Relaxed structures from a DFT study of interstitial Mg at the threading mixed (a+c) dislocation in GaN (P63mc)

They can include metastable forms and reference structures, such as a clean host or a free molecule. Learned potentials proposed many of the starting structures, and made any amorphous part.

The defect in the dipole's cell (Ga336MgN336, charge +1, net moment 1 μB), relaxed in r2SCAN:
673
Lattice="19.2073 -19.3712 2.4399 18.9034 19.3712 -3.2153 0 0 10.3674" pbc="T T T"
N 21.72 9.212 -1.766
N 16.969 11.999 -1.821
N 23.355 11.991 -1.778
N 20.193 11.978 -1.73
N 15.616 14.852 -1.713
Ga 13.665 10.191 -1.556
N 18.819 14.756 -1.61
N 21.971 14.757 -1.609
Ga 28.037 7.455 -1.508
Ga 26.453 10.166 -1.368
N 20.674 17.539 -1.391
N 17.515 17.581 -1.366
Ga 16.901 10.116 -1.255
Ga 15.359 12.953 -1.262
Ga 24.914 7.423 -1.2
Ga 23.309 10.155 -1.169
Ga 24.954 12.917 -1.173
Ga 26.617 4.713 -1.132
Ga 18.549 7.35 -1.136
Ga 21.76 7.386 -1.082
Ga 20.128 10.126 -1.131
Ga 18.607 12.888 -1.084
Ga 21.8 12.903 -1.065
Ga 20.329 4.615 -0.919
Ga 23.503 4.65 -0.946
Ga 17.311 15.704 -0.918
Ga 20.436 15.675 -0.895
Ga 28.607 2.067 -0.784
Ga 22.283 1.871 -0.652
Ga 25.439 1.925 -0.713
Ga 19.147 18.463 -0.657
Ga 35.346 0.971 -0.582
Ga 32.173 1.227 -0.587
Ga 19.127 1.83 -0.638
Ga 30.314 -0.628 -0.522
Ga 27.277 -0.78 -0.41
N 32.605 4.816 -0.375
N 7.086 4.645 -0.279
Ga 12.85 0.547 -0.131
Ga 34.175 3.775 -0.094
N 10.36 4.584 -0.113
N 8.862 7.401 -0.073
Ga 9.891 0.849 0.033
Ga 6.747 0.919 0.05
Ga 3.587 0.925 0.074
N 10.525 10.222 0.08
N 12.122 7.334 0.215
Ga 16.769 -3.795 0.302
Ga 5.453 3.7 0.271
Ga 8.662 3.672 0.333
N 29.535 4.83 0.26
N 13.724 4.416 0.402
Ga 7.211 6.473 0.448
N 27.972 7.483 0.433
N 13.741 10.172 0.419
Ga 11.932 3.583 0.557
Ga 10.43 6.421 0.634
N 15.334 7.285 0.593
N 26.407 10.189 0.576
Ga 31.181 -6.239 0.661
N 12.199 -4.771 0.721
Ga 31.198 4.206 0.67
N 24.893 7.418 0.746
N 16.933 10.116 0.711
N 15.426 12.979 0.716
Ga 15.388 -6.584 0.823
N 26.592 4.693 0.811
N 18.57 7.329 0.827
N 20.128 10.131 0.826
N 23.287 10.166 0.78
N 24.907 12.95 0.775
N 10.643 -7.437 0.883
N 17.125 4.509 0.921
Ga 29.597 6.638 0.885
N 21.763 7.374 0.871
Ga 12.082 9.212 0.858
N 18.609 12.916 0.877
N 21.773 12.929 0.889
N 20.359 4.582 1.04
N 23.518 4.626 1.005
Ga 13.675 6.294 1.017
N 17.285 15.737 1.04
N 33.572 -1.599 1.108
Ga 28.017 9.287 1.063
Ga 13.753 12.009 1.09
N 20.4 15.713 1.059
N 7.559 -7.387 1.241
Ga 13.839 -4.056 1.179
N 25.495 1.894 1.246
N 28.718 2.016 1.178
Ga 15.291 9.163 1.201
Ga 12.275 -6.58 1.331
N 9.235 -4.665 1.27
Mg 30.971 -3.113 1.348
N 30.493 -1.099 1.312
N 16.004 1.646 1.341
N 19.159 1.785 1.32
N 22.324 1.838 1.305
Ga 26.5 6.538 1.314
Ga 24.885 9.249 1.346
N 19.1 18.504 1.295
N 35.38 1.056 1.377
N 32.201 1.337 1.371
Ga 28.187 3.848 1.398
Ga 16.955 6.399 1.405
Ga 18.526 9.19 1.419
Ga 16.979 11.958 1.391
Ga 10.692 -9.236 1.499
N 6.185 -4.608 1.507
N 27.311 -0.778 1.54
Ga 20.192 6.448 1.549
Ga 23.371 6.481 1.519
Ga 21.729 9.22 1.465
Ga 20.191 11.965 1.498
Ga 23.361 11.988 1.456
Ga 33.599 -3.412 1.644
N 11.207 -1.981 1.56
N 21.051 -0.959 1.633
N 24.201 -0.912 1.586
Ga 15.596 3.517 1.577
Ga 15.716 14.75 1.595
Ga 18.822 14.734 1.631
Ga 21.963 14.743 1.626
N 8.075 -1.846 1.69
N 14.755 -1.36 1.693
N 17.884 -1.051 1.705
Ga 18.803 3.655 1.735
Ga 25.125 3.744 1.674
Ga 9.17 -6.501 1.783
Ga 10.837 -3.818 1.849
N 29.057 -3.454 1.836
N 4.925 -1.829 1.779
Ga 35.238 -0.805 1.83
N 12.831 0.577 1.797
Ga 21.99 3.7 1.758
N 34.133 3.854 1.843
Ga 20.658 17.519 1.841
N 22.958 -3.706 1.898
N 26.098 -3.664 1.902
Ga 17.51 17.548 1.865
N 19.833 -3.746 1.992
Ga 32.126 -0.516 1.964
N 3.613 0.949 2.028
N 6.772 0.946 2.003
N 9.906 0.89 1.984
Ga 23.959 0.959 2.017
Ga 27.158 1.081 1.97
N 23.074 -14.726 2.131
N 24.783 -6.466 2.121
Ga 7.786 -3.703 2.142
Ga 17.66 0.836 2.089
Ga 20.793 0.915 2.057
N 19.903 -14.724 2.208
N 24.823 -11.975 2.243
N 23.254 -9.234 2.238
N 21.597 -6.491 2.159
N 16.749 -3.879 2.237
Ga 14.652 0.583 2.24
Ga 30.483 1.907 2.155
Ga 33.865 2.005 2.171
N 5.476 3.725 2.228
N 21.625 -11.986 2.267
N 20.081 -9.253 2.346
N 26.473 -9.21 2.29
N 28.025 -6.411 2.255
Ga 4.67 -3.688 2.275
Ga 22.678 -1.835 2.344
Ga 25.829 -1.779 2.307
Ga 28.899 -1.627 2.276
N 8.693 3.707 2.295
N 16.784 -14.665 2.406
N 18.471 -11.974 2.435
N 18.458 -6.538 2.354
Ga 19.529 -1.88 2.416
Ga 12.879 -1.393 2.4
Ga 9.718 -0.995 2.387
N 7.232 6.491 2.407
Ga 16.378 -2.032 2.519
Ga 3.388 -0.916 2.518
Ga 6.546 -0.923 2.464
N 11.968 3.607 2.516
N 31.045 3.797 2.49
Ga 19.627 -18.448 2.564
N 16.933 -9.254 2.611
Ga 24.575 -4.591 2.61
N 10.467 6.438 2.601
Ga 21.485 -15.682 2.741
N 31.402 -6.287 2.692
Ga 21.44 -4.626 2.656
Ga 27.787 -4.512 2.684
Ga 11.57 1.71 2.713
Ga 8.398 1.826 2.73
Ga 5.231 1.857 2.725
N 15.345 -11.925 2.752
Ga 23.211 -7.38 2.81
Ga 26.412 -7.34 2.847
N 15.331 -6.558 2.762
Ga 18.361 -4.684 2.838
Ga 2.07 1.855 2.761
N 29.543 6.548 2.823
N 12.124 9.204 2.831
Ga 18.346 -15.675 2.862
Ga 20.062 -12.92 2.947
Ga 23.221 -12.909 2.852
Ga 21.685 -10.158 2.926
Ga 24.861 -10.132 2.892
Ga 20.069 -7.415 2.93
Ga 7.106 4.619 2.943
Ga 32.689 4.68 2.892
Ga 28.08 -10.105 3.015
N 13.785 -9.237 3.008
N 13.72 -3.773 2.996
N 13.738 6.304 2.996
N 27.971 9.246 3.003
Ga 18.545 -10.165 3.113
Ga 29.685 -7.249 3.102
Ga 10.365 4.54 3.099
Ga 8.848 7.381 3.142
N 13.755 12.054 3.06
Ga 16.94 -12.887 3.186
N 12.207 -11.889 3.204
Ga 16.959 -7.438 3.224
N 15.32 9.171 3.173
N 12.212 -6.524 3.27
Ga 15.306 -4.719 3.318
N 28.103 3.737 3.344
N 26.451 6.484 3.258
N 24.859 9.229 3.293
Ga 10.482 10.187 3.286
Ga 15.415 -10.132 3.446
N 10.636 -9.203 3.44
N 16.982 6.382 3.371
Ga 12.081 7.303 3.425
N 18.539 9.191 3.38
N 21.722 9.211 3.418
N 16.987 11.985 3.358
N 23.355 11.991 3.406
N 33.48 -3.471 3.539
N 15.537 3.526 3.516
Ga 29.666 4.78 3.536
N 20.184 6.426 3.506
N 23.341 6.446 3.469
N 20.196 11.979 3.455
N 15.594 14.813 3.529
Ga 13.849 -12.766 3.601
Ga 31.855 -4.58 3.556
N 25.07 3.681 3.621
Ga 13.757 4.422 3.638
Ga 13.688 10.153 3.645
N 18.793 14.762 3.589
N 21.963 14.759 3.579
Ga 13.837 -7.44 3.665
N 9.109 -6.459 3.726
N 18.765 3.624 3.693
N 21.945 3.656 3.711
Ga 28.034 7.459 3.68
N 10.739 -3.732 3.783
N 35.195 -0.779 3.778
Ga 15.3 7.288 3.807
Ga 26.453 10.167 3.817
N 20.667 17.537 3.796
N 17.497 17.569 3.821
Ga 12.266 -10.095 3.869
N 32.139 -0.58 3.885
N 27.09 0.981 3.927
Ga 16.911 10.105 3.933
Ga 15.378 12.913 3.946
Ga 12.351 -4.723 3.968
N 17.614 0.793 4.039
N 20.744 0.864 4.01
N 23.901 0.901 3.973
N 30.324 1.364 3.985
Ga 18.553 7.346 4.049
Ga 24.914 7.423 3.985
Ga 23.31 10.156 4.015
Ga 24.953 12.917 4.011
Ga 10.712 -7.411 4.128
N 7.718 -3.652 4.087
N 33.857 2.083 4.119
Ga 17.081 4.557 4.136
Ga 26.615 4.713 4.057
Ga 21.761 7.385 4.102
Ga 20.13 10.126 4.054
Ga 18.609 12.889 4.102
Ga 21.8 12.903 4.12
N 4.617 -3.645 4.225
N 28.982 -1.754 4.235
N 14.616 0.554 4.172
Ga 23.506 4.647 4.24
N 22.643 -1.888 4.299
N 25.816 -1.84 4.264
N 12.825 -1.318 4.335
N 9.658 -0.942 4.346
Ga 20.332 4.612 4.265
Ga 17.243 15.696 4.288
Ga 20.416 15.673 4.293
N 19.485 -1.937 4.37
Ga 33.578 -1.665 4.367
N 6.486 -0.875 4.419
Ga 28.59 2.071 4.404
N 19.651 -18.413 4.52
Ga 7.586 -7.383 4.483
Ga 9.267 -4.688 4.515
N 16.378 -2.112 4.469
N 3.335 -0.873 4.47
Ga 19.133 1.827 4.546
Ga 22.292 1.867 4.532
Ga 25.45 1.912 4.473
Ga 19.129 18.456 4.526
N 21.408 -4.668 4.607
N 24.596 -4.626 4.567
Ga 35.385 0.999 4.618
Ga 15.983 1.72 4.564
N 21.499 -15.657 4.694
Ga 6.182 -4.621 4.746
N 27.893 -4.556 4.666
Ga 30.335 -0.54 4.666
Ga 32.241 1.238 4.65
N 11.507 1.795 4.671
N 2.021 1.894 4.713
N 5.186 1.897 4.679
N 8.357 1.874 4.686
N 18.346 -15.635 4.811
N 23.227 -12.892 4.805
N 24.867 -10.127 4.848
N 23.194 -7.394 4.764
N 26.423 -7.352 4.81
N 18.29 -4.744 4.782
Ga 11.156 -2.067 4.795
Ga 24.197 -0.888 4.817
Ga 27.342 -0.814 4.793
N 32.558 4.763 4.819
N 20.049 -12.902 4.896
N 21.669 -10.155 4.876
N 20.024 -7.436 4.877
Ga 8.046 -1.877 4.918
Ga 14.729 -1.278 4.932
Ga 17.869 -0.991 4.928
Ga 21.037 -0.923 4.861
N 7.086 4.643 4.904
N 28.103 -10.111 4.98
Ga 4.902 -1.849 5.01
N 16.9 -12.869 5.128
N 18.504 -10.168 5.057
N 29.721 -7.293 5.07
Ga 22.971 -3.677 5.127
Ga 26.169 -3.632 5.114
Ga 12.852 0.546 5.052
Ga 34.175 3.784 5.1
N 10.361 4.582 5.07
N 8.858 7.392 5.108
N 16.886 -7.476 5.166
Ga 19.834 -3.709 5.226
Ga 9.893 0.849 5.217
Ga 6.751 0.919 5.234
Ga 18.126 -17.489 5.285
Ga 24.776 -6.437 5.348
N 15.189 -4.813 5.254
Ga 29.485 -3.596 5.316
Ga 3.595 0.926 5.259
N 10.512 10.194 5.257
Ga 19.962 -14.75 5.443
Ga 23.113 -14.748 5.361
N 15.348 -10.168 5.387
Ga 21.602 -6.464 5.391
N 31.382 -4.425 5.372
N 12.121 7.33 5.399
N 13.752 -12.859 5.541
Ga 21.657 -11.991 5.5
Ga 24.834 -11.979 5.469
Ga 23.262 -9.219 5.468
Ga 26.46 -9.199 5.512
Ga 28.006 -6.402 5.463
Ga 16.777 -3.796 5.485
Ga 5.454 3.7 5.454
Ga 8.663 3.671 5.516
N 29.555 4.795 5.466
Ga 16.859 -14.709 5.646
Ga 20.108 -9.241 5.583
N 13.759 -7.481 5.605
Ga 18.48 -6.511 5.595
N 13.727 4.414 5.588
Ga 7.208 6.469 5.631
N 27.979 7.471 5.618
N 13.725 10.185 5.617
Ga 18.521 -11.989 5.674
Ga 11.934 3.582 5.741
N 12.201 -10.137 5.808
Ga 10.429 6.418 5.818
N 15.332 7.291 5.78
N 26.409 10.185 5.761
Ga 16.976 -9.268 5.855
Ga 31.284 -6.354 5.913
N 12.201 -4.771 5.905
Ga 31.183 4.072 5.926
N 24.895 7.416 5.93
N 16.927 10.123 5.897
N 15.388 12.959 5.907
Ga 15.397 -11.975 6
Ga 15.39 -6.584 6.007
N 26.597 4.684 5.999
N 18.57 7.332 6.012
Ga 12.077 9.208 6.044
N 20.125 10.134 6.01
N 23.286 10.166 5.965
N 24.904 12.949 5.959
N 10.644 -7.437 6.067
N 17.125 4.511 6.106
Ga 29.603 6.612 6.073
N 21.763 7.374 6.056
N 18.59 12.914 6.06
N 21.766 12.929 6.073
N 20.359 4.583 6.224
N 23.52 4.623 6.19
Ga 13.675 6.296 6.202
Ga 28.019 9.277 6.247
N 17.166 15.725 6.236
N 20.357 15.708 6.245
Ga 13.841 -9.266 6.253
N 33.539 -1.657 6.298
N 28.651 1.995 6.346
Ga 13.686 12.061 6.275
Ga 12.271 -11.924 6.449
N 7.559 -7.387 6.425
Ga 13.841 -4.056 6.362
N 25.486 1.877 6.43
Ga 15.28 9.178 6.384
Ga 12.276 -6.58 6.515
N 9.235 -4.665 6.454
N 16.004 1.647 6.525
N 19.158 1.786 6.504
N 22.322 1.836 6.489
Ga 26.502 6.531 6.498
Ga 24.885 9.248 6.53
N 19.071 18.495 6.478
Ga 33.245 -3.543 6.555
N 30.312 -0.566 6.596
N 35.374 1.031 6.576
N 32.246 1.312 6.571
Ga 28.187 3.824 6.599
Ga 16.953 6.403 6.589
Ga 18.52 9.196 6.603
Ga 21.726 9.222 6.649
Ga 16.953 11.973 6.579
Ga 23.356 11.99 6.64
Ga 10.693 -9.235 6.685
N 6.182 -4.607 6.693
N 11.206 -1.981 6.744
N 27.337 -0.846 6.733
Ga 20.191 6.45 6.733
Ga 23.371 6.479 6.702
Ga 20.179 11.971 6.681
Ga 15.466 14.793 6.664
N 21.056 -0.96 6.817
N 24.212 -0.921 6.771
Ga 15.592 3.52 6.757
Ga 18.749 14.738 6.799
Ga 21.937 14.745 6.806
N 8.074 -1.846 6.874
N 14.756 -1.36 6.877
N 17.886 -1.051 6.888
Ga 18.802 3.656 6.918
Ga 21.99 3.699 6.941
Ga 25.127 3.734 6.856
Ga 9.17 -6.501 6.967
Ga 10.837 -3.818 7.033
N 4.922 -1.829 6.964
Ga 35.194 -0.848 7.019
N 12.832 0.577 6.981
N 34.143 3.855 7.031
Ga 17.469 17.535 7.04
Ga 20.638 17.516 7.021
N 22.984 -3.708 7.079
N 26.165 -3.672 7.066
Ga 32.125 -0.612 7.117
N 18.078 -17.445 7.238
N 19.843 -3.746 7.175
N 3.612 0.947 7.213
N 6.772 0.945 7.188
N 9.906 0.89 7.168
Ga 20.79 0.914 7.24
Ga 23.951 0.952 7.201
Ga 27.135 1.035 7.15
Ga 30.346 1.418 7.216
N 23.075 -14.725 7.314
N 21.601 -6.491 7.341
N 24.79 -6.468 7.306
Ga 7.785 -3.703 7.327
N 29.432 -3.589 7.267
Ga 17.659 0.836 7.273
N 19.907 -14.719 7.391
N 24.822 -11.976 7.425
N 23.255 -9.232 7.421
N 28.03 -6.443 7.421
N 16.753 -3.879 7.42
Ga 28.992 -1.679 7.433
Ga 14.652 0.584 7.424
Ga 33.856 2.006 7.367
N 5.476 3.722 7.412
N 21.625 -11.983 7.45
N 20.08 -9.251 7.529
N 26.47 -9.215 7.471
N 18.458 -6.54 7.537
Ga 4.664 -3.688 7.461
Ga 22.681 -1.839 7.525
Ga 25.837 -1.794 7.495
N 8.694 3.706 7.479
N 16.782 -14.662 7.589
N 18.468 -11.973 7.618
Ga 19.531 -1.881 7.598
Ga 12.879 -1.392 7.583
Ga 9.718 -0.995 7.572
Ga 6.543 -0.924 7.648
N 7.228 6.486 7.591
Ga 16.379 -2.033 7.702
Ga 3.382 -0.918 7.702
N 11.968 3.608 7.699
N 31.071 3.758 7.743
Ga 19.643 -18.441 7.751
N 16.927 -9.26 7.796
Ga 21.452 -4.626 7.837
Ga 24.603 -4.593 7.784
Ga 27.8 -4.545 7.813
N 10.465 6.438 7.785
Ga 21.487 -15.679 7.925
N 15.328 -11.943 7.939
N 15.331 -6.559 7.945
N 31.327 -6.34 7.856
Ga 11.57 1.71 7.897
Ga 8.397 1.825 7.914
Ga 2.066 1.851 7.945
Ga 5.23 1.855 7.909
Ga 18.351 -15.665 8.049
Ga 23.22 -12.908 8.035
Ga 23.212 -7.378 7.994
Ga 26.41 -7.346 8.035
Ga 18.366 -4.685 8.021
N 29.543 6.546 8.008
N 12.112 9.211 8.017
Ga 20.062 -12.916 8.131
Ga 21.685 -10.156 8.109
Ga 24.859 -10.134 8.074
Ga 20.071 -7.413 8.114
Ga 7.105 4.616 8.127
Ga 32.679 4.695 8.061
Ga 28.071 -10.12 8.198
N 13.782 -9.241 8.192
N 13.721 -3.773 8.179
N 13.734 6.309 8.179
N 27.971 9.245 8.186
N 13.688 12.125 8.248
Ga 18.544 -10.164 8.296
Ga 29.651 -7.293 8.289
Ga 10.365 4.54 8.283
Ga 8.844 7.376 8.327
Ga 16.937 -12.885 8.371
N 12.2 -11.898 8.387
Ga 16.957 -7.441 8.407
Ga 31.206 -4.446 8.415
N 26.451 6.484 8.442
N 15.303 9.192 8.355
N 12.212 -6.525 8.454
Ga 15.308 -4.72 8.501
N 33.093 -3.58 8.497
N 28.101 3.729 8.538
N 24.858 9.229 8.476
Ga 10.464 10.186 8.474
Ga 15.407 -10.144 8.629
N 10.636 -9.207 8.625
N 16.976 6.39 8.554
Ga 12.079 7.309 8.608
N 18.531 9.198 8.564
N 15.534 3.529 8.697
Ga 29.685 4.754 8.685
N 20.181 6.429 8.689
N 23.34 6.448 8.652
Ga 13.825 -12.804 8.782
Ga 13.835 -7.443 8.849
N 25.065 3.686 8.801
Ga 13.755 4.426 8.82
N 9.108 -6.46 8.91
N 18.761 3.628 8.876
N 21.941 3.66 8.894
N 10.738 -3.733 8.967
N 35.129 -0.831 8.964
N 32.106 -0.616 9.043
Ga 15.292 7.301 8.987
Ga 12.264 -10.105 9.054
N 27.073 1 9.111
Ga 12.351 -4.724 9.151
N 17.609 0.795 9.222
N 20.736 0.867 9.193
N 23.89 0.907 9.157
N 30.279 1.275 9.158
Ga 10.711 -7.414 9.312
N 7.713 -3.653 9.272
N 33.823 2.07 9.317
Ga 17.076 4.562 9.317
N 4.602 -3.647 9.41
N 28.855 -1.734 9.364
N 14.613 0.556 9.356
N 22.615 -1.888 9.479
N 25.762 -1.841 9.452
Ga 33.486 -1.771 9.49
N 12.822 -1.318 9.518
N 9.655 -0.942 9.53
N 19.473 -1.936 9.552
N 6.48 -0.876 9.603
N 19.649 -18.419 9.706
Ga 7.584 -7.385 9.667
Ga 9.264 -4.688 9.698
N 24.503 -4.642 9.737
N 27.591 -4.648 9.746
N 16.372 -2.112 9.652
N 3.321 -0.877 9.655
Ga 15.979 1.723 9.747
N 21.373 -4.674 9.786
N 21.498 -15.661 9.878
N 23.175 -7.405 9.947
Ga 6.174 -4.621 9.929
N 11.504 1.796 9.854
N 2.01 1.889 9.897
N 5.181 1.896 9.863
N 8.355 1.874 9.869
N 18.346 -15.643 9.997
N 23.224 -12.897 9.989
N 24.856 -10.139 10.031
N 26.386 -7.382 9.997
N 18.276 -4.746 9.964
Ga 11.153 -2.067 9.979
Ga 21.02 -0.919 10.045
Ga 24.162 -0.88 10
N 20.049 -12.906 10.079
N 21.663 -10.161 10.059
N 20.016 -7.44 10.06
Ga 8.042 -1.878 10.101
Ga 14.725 -1.278 10.115
Ga 17.86 -0.989 10.111
N 18.503 -10.169 10.24
N 28.091 -10.125 10.164
N 30.772 -4.467 10.231
Ga 4.893 -1.849 10.192
N 16.904 -12.869 10.312
N 16.884 -7.475 10.349
N 29.656 -7.32 10.262
Ga 22.92 -3.677 10.311
Ga 26.028 -3.642 10.313
Ga 29.003 -3.542 10.273
N 15.183 -4.814 10.438
Ga 19.815 -3.708 10.41
Ga 18.117 -17.501 10.47
Ga 23.111 -14.752 10.545
Ga 24.751 -6.445 10.53
Ga 19.96 -14.755 10.627
N 15.351 -10.162 10.569
Ga 21.59 -6.467 10.574
N 13.762 -12.841 10.72
Ga 21.655 -11.995 10.684
Ga 24.83 -11.986 10.653
Ga 23.255 -9.226 10.652
Ga 26.447 -9.214 10.695
Ga 27.95 -6.41 10.652
Ga 16.863 -14.709 10.831
Ga 20.105 -9.243 10.766
N 13.758 -7.481 10.788
Ga 18.476 -6.51 10.778
Ga 18.523 -11.989 10.858
N 12.201 -10.137 10.993
Ga 16.977 -9.266 11.037
Ga 15.401 -11.968 11.178
Ga 13.841 -9.267 11.436
Ga 12.272 -11.928 11.629
N 18.053 -17.461 12.421
